Relaxed structures from a DFT study of the intrinsic stacking fault on (111) in a random fcc Ir0.833Ru0.167 alloy

They can include metastable forms and reference structures, such as a clean host or a free molecule. Learned potentials proposed many of the starting structures, and made any amorphous part.

The alloy (Ir60Ru12), relaxed in r2SCAN:
72
Lattice="8.1333 -4.6958 0 0 9.3915 0 -1.3556 0.7826 13.2651" pbc="T T T"
Ir 5.423 -3.125 1.112
Ir 4.066 -0.784 1.137
Ir 6.79 -0.78 1.131
Ir -0.001 1.569 1.134
Ir 5.431 1.564 1.141
Ru 1.354 3.919 1.142
Ir 4.059 3.915 1.148
Ru 0.007 6.254 1.135
Ir 2.707 6.258 1.129
Ir 2.706 1.566 1.151
Ir 6.783 3.908 1.152
Ir 1.354 8.605 1.158
Ir 6.785 -2.36 3.342
Ir 4.06 -2.339 3.346
Ru 0.014 0 3.336
Ru 2.695 0 3.342
Ir 5.411 0.002 3.342
Ir 1.361 2.338 3.344
Ir 6.784 2.355 3.343
Ir 0.007 4.698 3.325
Ir 2.704 4.684 3.342
Ir 1.347 7.057 3.329
Ir 4.06 2.348 3.361
Ir 5.433 4.688 3.356
Ir 1.364 0.779 5.544
Ir 4.061 0.792 5.548
Ru 2.723 3.134 5.546
Ir 1.361 5.47 5.546
Ir -0.011 7.832 5.536
Ir 2.72 -1.556 5.56
Ir 5.418 -1.569 5.563
Ir 6.768 0.79 5.555
Ir 0.009 3.125 5.555
Ru 5.407 3.133 5.557
Ir 4.075 5.47 5.566
Ir 6.773 5.47 5.55
Ru 5.414 -3.118 7.777
Ir 1.374 -0.78 7.777
Ru 4.065 -0.794 7.787
Ir 6.758 -0.792 7.774
Ir -0.007 1.563 7.768
Ir 2.72 1.56 7.766
Ir 5.418 1.568 7.763
Ir 1.361 3.909 7.762
Ir 4.071 3.919 7.755
Ir 6.768 3.922 7.761
Ir -0.004 6.257 7.767
Ir 2.727 6.27 7.78
Ru 4.065 -2.324 9.989
Ir 6.748 -2.347 9.975
Ir 0.015 0.003 9.978
Ru 2.727 -0.031 9.993
Ir 5.392 -0.028 9.983
Ir 1.362 2.337 9.976
Ir 4.064 2.336 9.97
Ir 6.777 2.348 9.973
Ir -0.005 4.696 9.981
Ir 2.717 4.708 9.978
Ir 5.418 4.718 9.973
Ir 1.383 7.059 9.985
Ir 6.773 -3.903 12.179
Ru 2.718 -1.563 12.168
Ru 5.412 -1.564 12.171
Ir 1.36 0.776 12.177
Ir 4.065 0.767 12.167
Ir 6.777 0.779 12.205
Ir -0.009 3.137 12.195
Ir 2.712 3.131 12.178
Ir 5.427 3.126 12.193
Ir 1.356 5.485 12.189
Ir 4.066 5.495 12.176
Ir 0.005 7.825 12.186

The alloy (Ir60Ru12), relaxed in r2SCAN:
72
Lattice="8.1333 -4.6958 0 0 9.3915 0 0 -1.5653 13.2648" pbc="T T T"
Ir 6.776 -3.912 1.112
Ir 2.711 -1.576 1.139
Ir 5.417 -1.57 1.114
Ir 1.357 0.788 1.123
Ir 4.062 0.784 1.119
Ir 6.787 0.779 1.129
Ir 0.007 3.136 1.119
Ru 2.708 3.137 1.123
Ir 5.415 3.127 1.125
Ru 1.361 5.476 1.134
Ir 4.057 5.476 1.129
Ir 0.009 7.818 1.132
Ru 4.058 -2.35 3.343
Ir 6.771 -2.344 3.343
Ir 4.063 2.349 3.343
Ir 1.358 2.351 3.343
Ir 0.005 4.706 3.349
Ir 2.707 4.707 3.323
Ru 1.363 7.041 3.33
Ir 0.005 -0.008 3.35
Ir 2.714 -0.013 3.359
Ir 5.419 0.001 3.36
Ir 6.784 2.349 3.362
Ir 5.416 4.704 3.356
Ir 2.721 -1.568 5.533
Ir 5.413 -1.553 5.543
Ru 4.08 0.783 5.541
Ru 6.763 0.786 5.55
Ir 8.132 3.121 5.548
Ir 1.343 5.488 5.535
Ir 6.772 -3.917 5.569
Ir 8.124 -1.554 5.555
Ir 1.368 0.779 5.557
Ir 2.716 3.125 5.55
Ir 5.427 3.12 5.564
Ir 4.072 5.492 5.553
Ir 5.427 1.57 7.746
Ru 5.421 -3.143 7.774
Ir 8.114 -3.139 7.763
Ir 1.347 -0.782 7.759
Ir 4.077 -0.79 7.758
Ir 6.775 -0.783 7.753
Ir 2.718 1.563 7.753
Ir 8.124 1.575 7.75
Ir 1.354 3.911 7.758
Ir 4.085 3.924 7.77
Ru 6.766 3.929 7.768
Ir 2.73 6.264 7.766
Ir 8.109 -4.699 9.97
Ru 4.078 -2.371 9.983
Ir 6.75 -2.373 9.976
Ir 2.719 -0.01 9.976
Ir 5.421 -0.012 9.968
Ir 8.132 0 9.979
Ir 1.351 2.347 9.986
Ir 4.073 2.358 9.978
Ir 6.775 2.364 9.975
Ir 2.733 4.711 9.981
Ru 5.42 4.712 9.979
Ir 1.37 7.047 9.976
Ru 6.756 -3.918 12.177
Ir 2.722 -1.58 12.18
Ir 5.416 -1.595 12.172
Ir 1.352 0.79 12.197
Ir 4.059 0.789 12.19
Ir 6.776 0.777 12.187
Ir 0.001 3.125 12.199
Ir 2.711 3.14 12.207
Ir 8.13 3.142 12.18
Ir 5.421 3.158 12.181
Ir 1.374 5.467 12.193
Ru 4.085 5.481 12.175

The alloy (Ir60Ru12), relaxed in r2SCAN:
72
Lattice="8.1333 -4.6958 0 0 9.3915 0 1.3556 0.7826 13.2651" pbc="T T T"
Ir 5.413 -1.567 1.118
Ir 8.145 -1.557 1.125
Ir 1.357 0.785 1.138
Ir 4.059 0.781 1.134
Ir 6.791 0.783 1.129
Ru 2.706 3.141 1.133
Ir 5.413 3.129 1.128
Ir 8.15 3.124 1.138
Ru 1.368 5.471 1.13
Ir 4.052 5.477 1.121
Ir 6.777 5.489 1.114
Ir 2.711 7.824 1.144
Ir 8.137 -3.139 3.329
Ru 4.058 -0.781 3.337
Ir 6.77 -0.78 3.336
Ir 2.711 1.555 3.32
Ir 5.418 1.564 3.338
Ir 8.139 1.573 3.331
Ir 1.36 3.918 3.317
Ir 4.072 3.912 3.335
Ir 2.713 6.274 3.319
Ir 5.42 6.267 3.323
Ru 1.359 8.609 3.348
Ir 6.786 3.907 3.355
Ru 8.129 3.131 5.544
Ir 2.701 7.83 5.532
Ir 5.419 -1.564 5.557
Ir 8.129 -1.57 5.57
Ir 1.35 0.774 5.551
Ir 4.071 0.782 5.55
Ir 6.776 0.792 5.562
Ir 2.718 3.127 5.558
Ru 5.429 3.13 5.552
Ir 1.348 5.485 5.556
Ir 4.068 5.472 5.556
Ir 6.778 5.468 5.565
Ir 8.128 1.564 7.748
Ir 6.784 3.915 7.737
Ir 1.341 8.618 7.749
Ru 8.121 -3.119 7.758
Ir 4.087 -0.779 7.772
Ru 6.778 -0.798 7.772
Ir 2.702 1.561 7.758
Ir 5.432 1.556 7.755
Ir 1.333 3.901 7.763
Ir 4.077 3.908 7.753
Ir 2.709 6.259 7.758
Ir 5.445 6.275 7.766
Ru 6.772 -2.33 9.97
Ir 2.724 0.005 9.967
Ru 5.431 -0.025 9.977
Ir 8.107 -0.026 9.968
Ir 1.33 2.347 9.962
Ir 4.071 2.339 9.968
Ir 6.775 2.334 9.959
Ir 2.707 4.697 9.976
Ir 5.427 4.706 9.967
Ir 8.128 4.712 9.964
Ir 1.356 7.043 9.966
Ir 4.088 7.06 9.968
Ru 5.442 -1.561 12.167
Ru 8.12 -1.57 12.168
Ir 1.351 0.794 12.185
Ir 4.076 0.772 12.184
Ir 6.774 0.759 12.175
Ir 2.708 3.139 12.193
Ir 5.419 3.138 12.185
Ir 8.131 3.126 12.186
Ir 1.355 5.475 12.197
Ir 4.07 5.488 12.199
Ir 6.779 5.501 12.181
Ir 2.724 7.821 12.188

The alloy (Ir60Ru12), relaxed in r2SCAN:
72
Lattice="8.1333 -4.6958 0 0 9.3915 0 -1.3556 0.7826 13.2647" pbc="T T T"
Ir 6.774 -3.902 1.114
Ir 5.416 -1.567 1.118
Ir 1.355 0.784 1.132
Ir 4.059 0.78 1.131
Ir 6.79 0.78 1.13
Ir 0.01 3.138 1.126
Ru 2.708 3.142 1.128
Ir 5.411 3.13 1.133
Ru 1.366 5.468 1.122
Ir 4.054 5.48 1.118
Ir 0.011 7.821 1.137
Ir 2.713 7.823 1.136
Ir 5.414 -3.12 3.332
Ru 1.369 -0.783 3.344
Ru 4.051 -0.781 3.349
Ir 6.765 -0.78 3.336
Ir 0.007 1.554 3.328
Ir 2.72 1.554 3.338
Ir 1.364 3.919 3.319
Ir 4.061 3.901 3.336
Ir 0.005 6.271 3.335
Ir 2.705 6.278 3.322
Ir 5.413 1.564 3.354
Ir 6.788 3.901 3.351
Ir 6.774 -2.347 5.546
Ir 2.718 -0.001 5.54
Ir 5.417 0.012 5.541
Ir 1.363 2.344 5.536
Ru 4.073 2.348 5.537
Ru 6.769 2.35 5.544
Ir -0.006 4.703 5.539
Ir 2.716 4.689 5.531
Ir 1.349 7.045 5.527
Ir -0.002 9.385 5.527
Ir 4.069 -2.344 5.56
Ir 5.421 4.69 5.551
Ir 5.418 1.562 7.74
Ru 5.419 -3.125 7.767
Ir 1.369 -0.782 7.773
Ru 4.068 -0.789 7.776
Ir 6.763 -0.79 7.77
Ir -0.004 1.563 7.763
Ir 2.722 1.557 7.757
Ir 1.356 3.914 7.765
Ir 4.071 3.917 7.756
Ir 6.775 3.916 7.757
Ir -0.006 6.263 7.752
Ir 2.725 6.269 7.769
Ru 4.064 -2.325 9.956
Ir 6.746 -2.349 9.962
Ir 0.014 0.004 9.967
Ru 2.727 -0.028 9.96
Ir 5.391 -0.027 9.96
Ir 1.361 2.337 9.969
Ir 4.065 2.334 9.964
Ir 6.777 2.347 9.97
Ir -0.004 4.697 9.973
Ir 2.718 4.708 9.966
Ir 5.414 4.716 9.958
Ir 1.384 7.062 9.971
Ir 6.772 -3.904 12.172
Ru 2.728 -1.56 12.159
Ru 5.407 -1.569 12.157
Ir 1.363 0.772 12.176
Ir 4.062 0.758 12.164
Ir 6.781 0.78 12.187
Ir -0.002 3.138 12.184
Ir 2.707 3.134 12.177
Ir 5.42 3.124 12.177
Ir 1.358 5.486 12.189
Ir 4.066 5.497 12.171
Ir 0.013 7.821 12.177

The alloy (Ir60Ru12), relaxed in r2SCAN:
72
Lattice="8.1333 -4.6958 0 0 9.3915 0 0 -1.5653 13.2645" pbc="T T T"
Ir 6.775 -3.902 1.103
Ir 2.709 -1.566 1.129
Ir 5.416 -1.566 1.107
Ir 1.353 0.787 1.125
Ir 4.059 0.782 1.12
Ir 6.791 0.783 1.118
Ir 0.013 3.14 1.116
Ru 2.709 3.14 1.119
Ir 5.412 3.127 1.125
Ru 1.366 5.471 1.111
Ir 4.055 5.479 1.108
Ir 0.009 7.822 1.126
Ir 5.416 -3.122 3.334
Ru 1.37 -0.785 3.332
Ru 4.053 -0.784 3.343
Ir 6.768 -0.78 3.335
Ir 0.006 1.554 3.329
Ir 2.716 1.553 3.334
Ir 5.415 1.564 3.344
Ir 1.362 3.915 3.324
Ir 4.06 3.903 3.333
Ir 0.005 6.268 3.336
Ir 2.707 6.273 3.322
Ir 6.786 3.905 3.35
Ir 8.127 -4.705 5.543
Ir 4.076 -2.338 5.547
Ir 2.718 -0.002 5.528
Ir 5.415 0.009 5.544
Ir 8.124 0.01 5.544
Ir 1.367 2.342 5.544
Ru 4.08 2.349 5.544
Ir 2.72 4.688 5.539
Ir 1.345 7.05 5.528
Ir 6.77 -2.355 5.561
Ru 6.759 2.351 5.552
Ir 5.431 4.685 5.559
Ir 2.723 -1.569 7.749
Ir 8.119 -1.574 7.746
Ir 1.348 0.779 7.748
Ir 4.074 0.775 7.739
Ir 6.774 0.779 7.74
Ir 2.716 3.128 7.738
Ir 5.425 3.137 7.739
Ir 8.127 3.138 7.733
Ir 1.356 5.476 7.745
Ru 6.769 -3.908 7.767
Ru 5.421 -1.577 7.757
Ir 4.08 5.484 7.774
Ir 8.116 -4.69 9.964
Ru 4.074 -2.355 9.965
Ir 6.763 -2.358 9.955
Ir 2.715 -0.007 9.973
Ir 5.422 -0.012 9.958
Ir 1.356 2.349 9.98
Ir 4.073 2.353 9.969
Ir 6.773 2.356 9.972
Ir 0.001 4.695 9.978
Ir 2.728 4.707 9.977
Ru 5.42 4.709 9.972
Ir 1.364 7.049 9.969
Ru 4.093 5.484 12.141
Ru 6.754 -3.916 12.15
Ir 2.722 -1.581 12.167
Ir 5.414 -1.594 12.16
Ir 1.349 0.79 12.183
Ir 4.06 0.789 12.181
Ir 6.774 0.779 12.177
Ir 0 3.124 12.185
Ir 2.714 3.14 12.193
Ir 8.127 3.143 12.175
Ir 5.42 3.16 12.163
Ir 1.371 5.471 12.181

The alloy (Ir60Ru12), relaxed in r2SCAN:
72
Lattice="8.1333 -4.6958 0 0 9.3915 0 1.3556 0.7826 13.2648" pbc="T T T"
Ir 5.413 -1.57 1.105
Ir 8.142 -1.559 1.107
Ir 1.359 0.781 1.123
Ir 4.058 0.78 1.124
Ir 6.79 0.782 1.117
Ru 2.705 3.142 1.113
Ir 5.409 3.131 1.12
Ir 8.147 3.124 1.129
Ru 1.37 5.465 1.108
Ir 4.049 5.481 1.102
Ir 6.773 5.49 1.106
Ir 2.712 7.819 1.125
Ir 8.138 -3.141 3.319
Ru 4.052 -0.783 3.333
Ir 6.766 -0.779 3.323
Ir 2.715 1.552 3.326
Ir 5.414 1.563 3.335
Ir 8.138 1.573 3.324
Ir 1.361 3.916 3.314
Ir 4.061 3.901 3.325
Ir 6.784 3.905 3.339
Ir 2.706 6.273 3.309
Ir 5.415 6.269 3.325
Ru 1.365 8.609 3.324
Ir 2.721 -0.002 5.533
Ir 5.416 0.015 5.536
Ir 8.124 0.009 5.547
Ir 1.367 2.343 5.546
Ru 4.076 2.355 5.533
Ru 6.764 2.351 5.548
Ir 2.715 4.688 5.535
Ir 8.134 4.687 5.537
Ir 1.345 7.048 5.527
Ir 4.074 7.054 5.549
Ir 6.776 -2.351 5.553
Ir 5.43 4.688 5.557
Ir 6.77 0.781 7.744
Ir 2.722 3.126 7.737
Ir 5.428 3.134 7.73
Ir 8.122 3.14 7.737
Ir 1.357 5.477 7.747
Ru 5.423 -1.582 7.779
Ir 8.112 -1.578 7.751
Ir 1.346 0.78 7.751
Ir 4.08 0.771 7.753
Ir 4.092 5.493 7.767
Ru 6.761 5.501 7.77
Ir 2.735 7.83 7.761
Ir 5.42 1.559 9.947
Ir 8.131 1.566 9.947
Ir 6.776 3.926 9.945
Ir 8.125 -3.128 9.954
Ru 4.077 -0.793 9.968
Ir 6.765 -0.795 9.969
Ir 2.718 1.559 9.95
Ir 1.35 3.913 9.963
Ir 4.069 3.922 9.954
Ir 2.725 6.269 9.954
Ru 5.424 6.271 9.952
Ir 1.367 8.611 9.954
Ru 5.426 -1.568 12.145
Ru 8.123 -1.568 12.172
Ir 1.351 0.788 12.185
Ir 4.069 0.771 12.172
Ir 6.774 0.765 12.18
Ir 2.704 3.134 12.183
Ir 5.417 3.133 12.182
Ir 8.131 3.127 12.178
Ir 1.354 5.474 12.188
Ir 4.071 5.487 12.186
Ir 6.775 5.493 12.167
Ir 2.723 7.824 12.176

The alloy (Ir60Ru12), relaxed in r2SCAN:
72
Lattice="8.1333 -4.6958 0 0 9.3916 0 -1.3556 0.7826 13.265" pbc="T T T"
Ir 4.063 -0.795 1.136
Ir 6.778 -0.783 1.148
Ir 0.004 1.561 1.14
Ir 2.718 1.572 1.143
Ir 5.416 1.575 1.143
Ir 6.77 3.913 1.144
Ir 0.01 6.26 1.129
Ru 2.715 6.254 1.119
Ir 5.409 6.255 1.133
Ir 1.363 8.594 1.135
Ir 1.373 3.921 1.151
Ru 4.06 3.92 1.152
Ir 6.767 2.348 3.344
Ir 1.377 2.356 3.343
Ru 4.057 2.368 3.322
Ir 0.018 4.696 3.348
Ru 2.726 4.69 3.313
Ir 5.388 4.682 3.335
Ir 1.379 7.03 3.341
Ir 4.053 7.036 3.347
Ir -0.004 9.389 3.347
Ir 6.766 -2.346 3.354
Ir 2.719 0 3.356
Ir 5.416 0.002 3.353
Ru 2.723 -1.564 5.545
Ir -0.007 3.13 5.547
Ir 5.411 3.13 5.548
Ir 1.367 5.488 5.545
Ir 4.059 5.485 5.548
Ir 6.771 -3.905 5.554
Ru 5.413 -1.564 5.556
Ir 1.369 0.778 5.56
Ir 4.062 0.769 5.558
Ir 6.773 0.776 5.551
Ir 2.72 3.128 5.558
Ir 0.009 7.829 5.557
Ir 1.369 -0.775 7.767
Ir 4.059 -0.782 7.759
Ir 6.77 -0.786 7.763
Ir 0.016 1.573 7.771
Ru 2.711 1.583 7.775
Ir 5.4 1.574 7.763
Ir 1.378 3.906 7.79
Ru 4.052 3.907 7.778
Ir 6.768 3.915 7.775
Ir -0.002 6.261 7.77
Ir 2.718 6.251 7.763
Ir 5.418 6.256 7.762
Ir 6.789 -2.349 9.972
Ir 0.007 0.003 9.992
Ir 2.703 0.011 9.982
Ir 5.421 0.003 9.978
Ru 1.368 2.356 9.97
Ir 4.04 2.362 9.956
Ir 6.787 2.352 9.983
Ir 0.024 4.689 9.98
Ru 2.712 4.682 9.98
Ir 5.403 4.689 9.97
Ir 1.364 7.043 10.001
Ir 4.047 7.036 9.984
Ir 5.411 -1.567 12.178
Ir 1.359 0.772 12.172
Ir 4.059 0.778 12.183
Ir 6.781 0.791 12.178
Ir 0.003 3.132 12.171
Ir 2.71 3.136 12.17
Ir 5.43 3.135 12.179
Ir 1.36 5.491 12.201
Ir 4.058 5.483 12.181
Ir 6.784 5.473 12.182
Ru 0.01 7.823 12.195
Ru 2.702 7.82 12.204

The alloy (Ir60Ru12), relaxed in r2SCAN:
72
Lattice="8.1333 -4.6958 0 0 9.3916 0 0 -1.5653 13.2643" pbc="T T T"
Ir 6.765 -3.921 1.126
Ir 2.717 -1.576 1.112
Ir 5.415 -1.569 1.125
Ir 8.131 -1.564 1.122
Ir 1.358 0.781 1.118
Ir 4.072 0.789 1.147
Ir 6.771 0.789 1.133
Ir 2.729 3.133 1.129
Ru 5.416 3.134 1.144
Ir 8.126 3.128 1.114
Ir 1.364 5.477 1.114
Ru 4.07 5.473 1.12
Ir 4.072 -2.346 3.348
Ir 2.725 0.007 3.349
Ru 5.415 0.008 3.349
Ru 4.073 2.347 3.328
Ir 6.762 2.345 3.342
Ir 2.721 4.692 3.345
Ir 5.416 4.692 3.339
Ir 1.355 7.043 3.347
Ir 8.13 -4.694 3.359
Ir 6.771 -2.343 3.356
Ir 8.125 0.002 3.351
Ir 1.364 2.351 3.35
Ru 6.762 -3.912 5.547
Ir 5.415 -1.575 5.548
Ir 6.761 0.782 5.548
Ir 2.73 3.138 5.539
Ir 5.411 3.138 5.548
Ru 4.081 5.48 5.542
Ir 2.726 -1.568 5.561
Ir 8.127 -1.573 5.554
Ir 1.348 0.783 5.552
Ir 4.078 0.783 5.551
Ir 8.122 3.139 5.551
Ir 1.367 5.482 5.555
Ir 5.414 -3.134 7.751
Ir 8.126 -3.132 7.752
Ir 1.373 -0.774 7.761
Ru 4.066 -0.77 7.769
Ir 6.757 -0.774 7.753
Ir 2.733 1.559 7.779
Ru 5.409 1.559 7.767
Ir 8.125 1.57 7.765
Ir 1.354 3.915 7.76
Ir 4.073 3.902 7.754
Ir 6.775 3.909 7.751
Ir 2.725 6.267 7.756
Ir 4.062 -2.334 9.977
Ir 6.777 -2.347 9.981
Ir 0.008 -0.004 9.976
Ru 2.721 0.006 9.962
Ir 5.399 0.011 9.962
Ir 1.374 2.337 9.976
Ru 4.069 2.331 9.974
Ir 6.764 2.338 9.972
Ir 0.008 4.694 9.979
Ir 2.72 4.692 9.992
Ir 5.408 4.689 9.976
Ir 1.36 7.046 9.99
Ir 6.762 -3.917 12.183
Ir 2.715 -1.578 12.175
Ir 5.412 -1.574 12.187
Ir 1.365 0.779 12.175
Ir 4.072 0.791 12.176
Ir 6.78 0.788 12.195
Ir 0.009 3.14 12.182
Ir 5.402 3.132 12.197
Ir 2.728 3.152 12.191
Ru 1.37 5.476 12.191
Ru 4.054 5.466 12.205
Ir 0.005 7.817 12.186

The alloy (Ir60Ru12), relaxed in r2SCAN:
72
Lattice="8.1333 -4.6958 0 0 9.3916 0 1.3556 0.7826 13.2652" pbc="T T T"
Ir 5.408 -1.579 1.117
Ir 8.131 -1.561 1.129
Ir 1.363 0.783 1.121
Ir 4.081 0.799 1.141
Ir 6.764 0.801 1.136
Ir 2.742 3.146 1.137
Ir 8.127 3.128 1.118
Ir 1.366 5.485 1.116
Ru 4.073 5.465 1.132
Ir 6.757 5.467 1.13
Ir 2.721 7.805 1.112
Ru 5.41 3.141 1.166
Ir 8.131 -3.127 3.338
Ir 4.077 -0.777 3.342
Ir 2.725 1.573 3.328
Ru 5.421 1.572 3.33
Ir 8.127 1.565 3.324
Ir 1.362 3.911 3.343
Ru 4.071 3.911 3.325
Ir 6.76 3.909 3.329
Ir 2.718 6.255 3.316
Ir 5.416 6.259 3.327
Ir 1.355 8.611 3.329
Ir 6.776 -0.777 3.353
Ru 5.429 -1.562 5.55
Ir 2.706 3.13 5.547
Ir 4.073 5.482 5.54
Ru 8.124 -1.566 5.555
Ir 1.346 0.788 5.554
Ir 4.073 0.782 5.557
Ir 6.772 0.773 5.551
Ir 5.419 3.129 5.553
Ir 8.128 3.129 5.563
Ir 1.353 5.471 5.557
Ir 6.773 5.485 5.566
Ir 2.721 7.828 5.558
Ir 8.129 -3.135 7.747
Ir 6.767 -0.783 7.738
Ir 4.085 -0.776 7.753
Ir 2.732 1.573 7.766
Ru 5.42 1.581 7.759
Ir 8.109 1.572 7.757
Ir 1.347 3.909 7.752
Ir 4.092 3.9 7.777
Ru 6.762 3.905 7.767
Ir 5.428 6.249 7.754
Ir 2.711 6.258 7.758
Ir 1.346 8.611 7.764
Ru 4.078 2.355 9.949
Ir 6.763 -2.358 9.968
Ir 2.713 0.003 9.979
Ir 5.415 0.01 9.97
Ir 8.132 0.002 9.97
Ir 1.363 2.347 9.963
Ir 6.753 2.36 9.954
Ir 2.73 4.688 9.967
Ru 5.423 4.677 9.969
Ir 8.117 4.686 9.963
Ir 1.363 7.045 9.97
Ir 4.073 7.038 9.982
Ru 5.413 -1.57 12.19
Ir 8.119 -1.567 12.186
Ir 1.362 0.775 12.189
Ir 4.068 0.771 12.174
Ir 6.771 0.775 12.191
Ir 2.715 3.127 12.176
Ir 5.425 3.137 12.178
Ir 8.142 3.133 12.188
Ir 1.365 5.484 12.18
Ir 4.08 5.496 12.19
Ir 6.764 5.482 12.185
Ru 2.727 7.825 12.187

The alloy (Ir60Ru12), relaxed in r2SCAN:
72
Lattice="8.1333 -4.6958 0 0 9.3916 0 -1.3556 0.7826 13.2646" pbc="T T T"
Ir 5.409 -1.576 1.125
Ir 1.361 0.78 1.121
Ir 4.076 0.798 1.133
Ir 6.764 0.802 1.129
Ir -0.003 3.133 1.133
Ir 2.735 3.142 1.135
Ru 5.411 3.141 1.147
Ir 1.363 5.482 1.118
Ru 4.069 5.468 1.12
Ir 6.762 5.467 1.128
Ir -0.005 7.825 1.122
Ir 2.718 7.808 1.118
Ir 4.075 -0.78 3.348
Ir 6.773 -0.779 3.347
Ir -0.011 1.569 3.346
Ir 2.73 1.576 3.33
Ru 5.414 1.585 3.332
Ir 1.372 3.912 3.338
Ru 4.079 3.907 3.327
Ir 6.746 3.903 3.328
Ir 2.734 6.249 3.337
Ir -0.009 6.26 3.327
Ir 5.407 6.257 3.345
Ir 1.353 8.609 3.337
Ru 4.073 -2.349 5.537
Ru 6.771 -2.347 5.546
Ir -0.003 0.008 5.542
Ir 2.717 -0.002 5.546
Ir 5.419 -0.009 5.534
Ir 1.352 2.347 5.546
Ir 4.063 2.352 5.543
Ir 6.77 2.351 5.526
Ir -0.006 4.69 5.535
Ir 2.719 4.7 5.545
Ir 5.416 4.706 5.536
Ir 1.362 7.044 5.542
Ir 5.42 6.256 7.738
Ir 1.362 -0.777 7.772
Ir 4.062 -0.782 7.76
Ir 6.777 -0.786 7.756
Ir 0.007 1.57 7.76
Ru 2.712 1.573 7.765
Ir 5.407 1.57 7.759
Ir 1.371 3.906 7.78
Ru 4.061 3.91 7.766
Ir 6.771 3.915 7.767
Ir 0.001 6.26 7.762
Ir 2.72 6.253 7.759
Ru 1.372 2.354 9.94
Ir 4.039 2.363 9.942
Ru 2.716 4.677 9.949
Ir 6.788 -2.35 9.969
Ir 0.004 0.003 9.979
Ir 2.705 0.014 9.966
Ir 5.419 0.001 9.97
Ir 6.785 2.351 9.973
Ir 0.022 4.684 9.967
Ir 5.403 4.688 9.954
Ir 1.364 7.039 9.987
Ir 4.051 7.035 9.973
Ir 5.409 -1.567 12.175
Ir 1.358 0.768 12.163
Ir 4.06 0.772 12.181
Ir 6.786 0.79 12.169
Ir 0.004 3.127 12.164
Ir 2.714 3.136 12.166
Ir 5.43 3.136 12.182
Ir 1.368 5.495 12.182
Ir 4.053 5.481 12.177
Ir 6.784 5.471 12.179
Ru 0.014 7.823 12.176
Ru 2.702 7.815 12.182

The alloy (Ir60Ru12), relaxed in r2SCAN:
72
Lattice="8.1333 -4.6958 0 0 9.3916 0 0 -1.5653 13.265" pbc="T T T"
Ir 6.763 -3.922 1.118
Ir 2.72 -1.585 1.107
Ir 5.41 -1.578 1.115
Ir 8.13 -1.56 1.122
Ir 1.362 0.781 1.11
Ir 4.078 0.795 1.125
Ir 6.764 0.801 1.119
Ir 2.736 3.143 1.123
Ru 5.412 3.141 1.138
Ir 8.127 3.132 1.112
Ir 1.362 5.484 1.11
Ru 4.071 5.466 1.111
Ir 5.41 -3.134 3.334
Ir 8.125 -3.131 3.342
Ir 1.351 -0.785 3.336
Ir 4.074 -0.778 3.346
Ir 6.776 -0.78 3.343
Ir 2.728 1.571 3.33
Ru 5.415 1.583 3.33
Ir 8.126 1.563 3.327
Ir 1.37 3.909 3.339
Ru 4.077 3.908 3.319
Ir 6.749 3.902 3.331
Ir 2.729 6.25 3.331
Ir 8.127 -4.687 5.545
Ru 4.084 -2.346 5.544
Ir 5.415 -0.009 5.549
Ir 8.127 -0.008 5.538
Ir 1.352 2.346 5.538
Ir 6.761 2.347 5.54
Ir 2.727 4.703 5.538
Ir 5.412 4.703 5.542
Ir 1.365 7.045 5.543
Ru 6.765 -2.348 5.553
Ir 2.729 -0.003 5.552
Ir 4.079 2.347 5.55
Ir 6.773 -3.92 7.741
Ir 2.72 -1.556 7.745
Ir 5.418 -1.562 7.732
Ir 6.763 0.789 7.74
Ir -0.001 3.127 7.733
Ir 8.127 3.13 7.746
Ir 1.357 5.478 7.749
Ir 4.072 5.473 7.737
Ir 1.367 0.78 7.752
Ru 4.068 0.788 7.776
Ir 2.726 3.121 7.761
Ru 5.414 3.123 7.759
Ru 4.066 2.343 9.947
Ir 4.062 -2.343 9.976
Ir 6.774 -2.347 9.975
Ir 0.007 0 9.978
Ru 2.718 0.008 9.95
Ir 5.405 0.012 9.962
Ir 1.367 2.341 9.969
Ir 6.769 2.35 9.957
Ir 0.001 4.698 9.976
Ir 2.716 4.688 9.991
Ir 5.414 4.686 9.966
Ir 1.361 7.049 9.983
Ir 6.762 -3.916 12.179
Ir 2.713 -1.577 12.16
Ir 5.412 -1.573 12.178
Ir 1.365 0.781 12.162
Ir 4.068 0.792 12.164
Ir 6.779 0.789 12.179
Ir 0.01 3.14 12.172
Ir 2.727 3.148 12.177
Ir 5.401 3.134 12.175
Ru 1.37 5.478 12.172
Ru 4.051 5.47 12.174
Ir 0.003 7.817 12.178
